Relaxed point defects in Hf4InN (P2/m)

Each is one defect in a periodic cell, named by the atoms that it adds and removes. Nearby atoms may have rearranged, and its site needn't be the most stable one. Unless it was free, the lattice is the bulk crystal's, which may come from another functional.

Mn in place of one Hf atom (Hf47In12MnN12, net moment 3 μB), relaxed in r2SCAN:
72
Lattice="10.8362 0 -0.0323 -16.2543 -9.6822 0.0484 -19.7641 -19.3644 -12.8006" pbc="T T T"
Hf -30.592 -25.817 -12.755
Hf -25.176 -25.818 -12.779
Hf -25.174 -22.591 -12.771
Hf -19.758 -22.589 -12.795
Hf -19.751 -19.363 -12.766
Hf -14.343 -19.362 -12.799
N -26.944 -25.825 -11.473
N -21.53 -25.815 -11.499
N -21.525 -22.583 -11.489
N -16.112 -22.592 -11.515
N -16.126 -19.362 -11.508
N -10.711 -19.362 -11.513
Hf -25.936 -24.208 -10.254
Hf -20.517 -24.199 -10.27
Hf -20.513 -20.972 -10.279
Hf -15.107 -20.979 -10.284
Hf -9.679 -17.752 -10.312
Hf -15.107 -17.746 -10.285
Hf -23.182 -22.581 -10.068
Hf -17.766 -22.608 -10.098
Hf -17.784 -19.362 -10.096
Hf -12.391 -19.363 -10.137
Hf -12.346 -16.144 -10.1
Hf -6.93 -16.117 -10.13
Mn -19.786 -19.365 -7.763
In -17.023 -20.977 -7.65
Hf -14.374 -19.362 -7.683
In -11.562 -17.78 -7.682
Hf -8.941 -16.164 -7.705
Hf -14.357 -16.113 -7.693
In -11.583 -14.523 -7.667
In -6.165 -14.52 -7.683
Hf -8.94 -12.929 -7.709
Hf -3.522 -12.88 -7.721
In -22.398 -20.945 -7.649
In -17.023 -17.746 -7.649
In -2.744 -8.101 -5.181
Hf -16.226 -16.151 -5.07
Hf -21.632 -16.132 -5.052
In -19.003 -14.522 -5.099
In -13.585 -14.52 -5.114
Hf -16.214 -12.91 -5.069
Hf -10.81 -12.89 -5.086
In -13.581 -11.259 -5.148
In -8.158 -11.304 -5.13
Hf -10.778 -9.68 -5.057
Hf -5.374 -9.68 -5.122
In -8.158 -8.057 -5.13
Hf -12.84 -12.9 -2.677
Hf -12.839 -9.68 -2.68
Hf -7.421 -9.68 -2.69
Hf -2.003 -6.46 -2.709
Hf -7.416 -6.448 -2.682
Hf -18.252 -12.914 -2.65
Hf -15.5 -11.291 -2.486
Hf -10.087 -11.295 -2.483
Hf -10.087 -8.066 -2.483
Hf -4.664 -8.069 -2.519
Hf -4.668 -4.841 -2.507
Hf 0.75 -4.838 -2.522
N -9.075 -9.681 -1.256
N -9.073 -6.452 -1.258
N -3.654 -6.454 -1.276
N -3.655 -3.227 -1.274
N 1.764 -3.224 -1.292
N -14.498 -9.68 -1.247
Hf -13.53 -8.064 0.032
Hf -8.108 -8.068 0.02
Hf -8.113 -4.842 0.023
Hf -2.694 -4.836 0.007
Hf -2.69 -1.611 0.005
Hf 2.725 -1.614 -0.016

Mn in place of one In atom (Hf48In11MnN12, net moment 4 μB), relaxed in r2SCAN:
72
Lattice="10.8362 0 -0.0323 -16.2543 -9.6822 0.0484 -19.7641 -19.3644 -12.8006" pbc="T T T"
Hf -19.76 -19.362 -12.799
N -26.941 -25.818 -11.487
N -21.524 -25.816 -11.504
N -21.524 -22.588 -11.503
N -16.106 -22.592 -11.519
N -16.106 -19.363 -11.52
N -10.687 -19.361 -11.536
Hf -25.93 -24.206 -10.26
Hf -20.511 -24.202 -10.278
Hf -20.512 -20.974 -10.276
Hf -15.093 -20.977 -10.295
Hf -15.097 -17.749 -10.29
Hf -9.679 -17.749 -10.307
Hf -23.178 -22.588 -10.079
Hf -17.76 -22.592 -10.095
Hf -17.757 -19.36 -10.091
Hf -12.347 -19.362 -10.115
Hf -12.347 -16.135 -10.114
Hf -6.921 -16.137 -10.123
In -17.004 -20.983 -7.655
Hf -14.371 -19.364 -7.699
Hf -19.768 -19.339 -7.655
In -11.592 -17.749 -7.676
Hf -8.933 -16.158 -7.687
Hf -14.37 -16.134 -7.699
In -11.583 -14.528 -7.672
In -6.168 -14.515 -7.687
Hf -8.945 -12.913 -7.708
Hf -3.527 -12.902 -7.725
In -22.419 -20.969 -7.64
In -17.05 -17.749 -7.6
Hf -21.629 -16.156 -5.053
Hf -16.243 -16.134 -5.072
In -18.997 -14.583 -5.092
In -13.582 -14.519 -5.118
Hf -16.214 -12.899 -5.065
Hf -10.795 -12.916 -5.081
In -8.164 -11.296 -5.134
In -13.579 -11.233 -5.108
Hf -10.825 -9.682 -5.089
Hf -5.374 -9.659 -5.102
In -8.177 -8.067 -5.132
Mn -2.806 -8.067 -5.08
Hf -18.255 -12.904 -2.663
Hf -12.836 -12.912 -2.679
Hf -12.826 -9.666 -2.684
Hf -7.414 -9.679 -2.689
Hf -7.415 -6.454 -2.689
Hf -1.989 -6.467 -2.716
Hf -15.494 -11.293 -2.479
Hf -10.084 -11.293 -2.492
Hf -10.096 -8.067 -2.502
Hf -4.642 -8.067 -2.516
Hf -4.657 -4.84 -2.512
Hf 0.752 -4.841 -2.524
N -14.487 -9.679 -1.254
N -9.066 -9.678 -1.268
N -9.067 -6.455 -1.268
N -3.651 -6.454 -1.287
N -3.649 -3.226 -1.284
N 1.769 -3.225 -1.3
Hf -10.834 -9.679 0.027
Hf -8.129 -8.066 0.024
Hf -2.708 -8.066 0.005
Hf -5.414 -6.453 0.017
Hf 0.002 -6.454 -0.004
Hf -2.706 -4.839 0.005
Hf 2.709 -4.839 -0.008
Hf -5.415 -3.227 0.015
Hf 0.003 -3.224 -0.001
Hf 2.712 -1.611 -0.011
Hf 8.128 -1.611 -0.024

Mn in place of one N atom (Hf48In12MnN11), relaxed in r2SCAN:
72
Lattice="10.8362 0 -0.0323 -16.2543 -9.6822 0.0484 -19.7641 -19.3644 -12.8006" pbc="T T T"
Hf -30.619 -25.826 -12.756
Hf -27.909 -24.204 -12.752
Hf -22.491 -24.207 -12.768
Hf -14.365 -22.585 -12.804
Hf -22.5 -20.981 -12.75
Hf -17.077 -21.008 -12.752
Hf -8.981 -19.364 -12.812
Hf -27.918 -27.43 -12.734
Hf -22.495 -27.403 -12.736
N -26.963 -25.814 -11.466
N -21.533 -25.805 -11.472
N -21.545 -22.597 -11.482
N -16.114 -22.606 -11.488
N -16.116 -19.364 -11.492
N -10.745 -19.364 -11.495
Hf -20.528 -24.203 -10.261
Hf -20.549 -20.979 -10.268
Hf -15.102 -20.971 -10.298
Hf -15.102 -17.758 -10.298
Hf -9.713 -17.749 -10.3
Hf -25.946 -24.208 -10.245
Hf -23.201 -22.607 -10.056
Hf -17.781 -22.582 -10.08
Hf -17.786 -19.364 -10.067
Hf -12.378 -19.364 -10.076
Hf -12.365 -16.122 -10.088
Hf -6.945 -16.147 -10.112
In -17.011 -20.984 -7.651
Hf -19.804 -19.364 -7.687
Hf -14.351 -19.364 -7.684
In -17.011 -17.745 -7.651
In -11.583 -17.739 -7.669
Hf -14.361 -16.141 -7.666
Hf -8.957 -16.118 -7.724
In -11.59 -14.499 -7.664
In -6.172 -14.548 -7.68
Hf -8.943 -12.906 -7.683
Hf -3.539 -12.928 -7.74
In -22.419 -20.99 -7.637
In -13.586 -11.315 -5.174
Hf -10.734 -9.682 -5.162
In -2.75 -8.049 -5.207
Hf -21.635 -16.091 -5.093
In -18.994 -14.54 -5.079
In -13.576 -14.507 -5.095
Hf -16.217 -12.955 -5.109
Hf -10.791 -12.869 -5.062
In -8.12 -11.294 -5.104
Hf -5.376 -9.682 -5.144
In -8.12 -8.07 -5.104
Hf -16.209 -16.178 -5.046
Hf -12.539 -9.682 -2.844
Hf -1.998 -6.515 -2.66
Hf -7.414 -6.423 -2.676
Hf -18.25 -12.941 -2.644
Hf -12.834 -12.849 -2.627
Hf -15.607 -11.522 -2.584
Hf -7.32 -9.682 -2.616
Hf -4.77 -7.842 -2.616
Hf -9.995 -11.283 -2.5
Hf -9.995 -8.081 -2.5
Hf 0.741 -4.89 -2.513
Hf -4.677 -4.793 -2.497
Mn -14.529 -9.682 -1.588
N -3.675 -6.392 -1.274
N 1.743 -3.29 -1.291
N -3.648 -3.224 -1.261
N -9.03 -9.682 -1.248
N -9.066 -6.458 -1.245
Hf -10.906 -9.682 -0.051
Hf -5.442 -6.454 0.017
Hf -0.024 -3.228 0
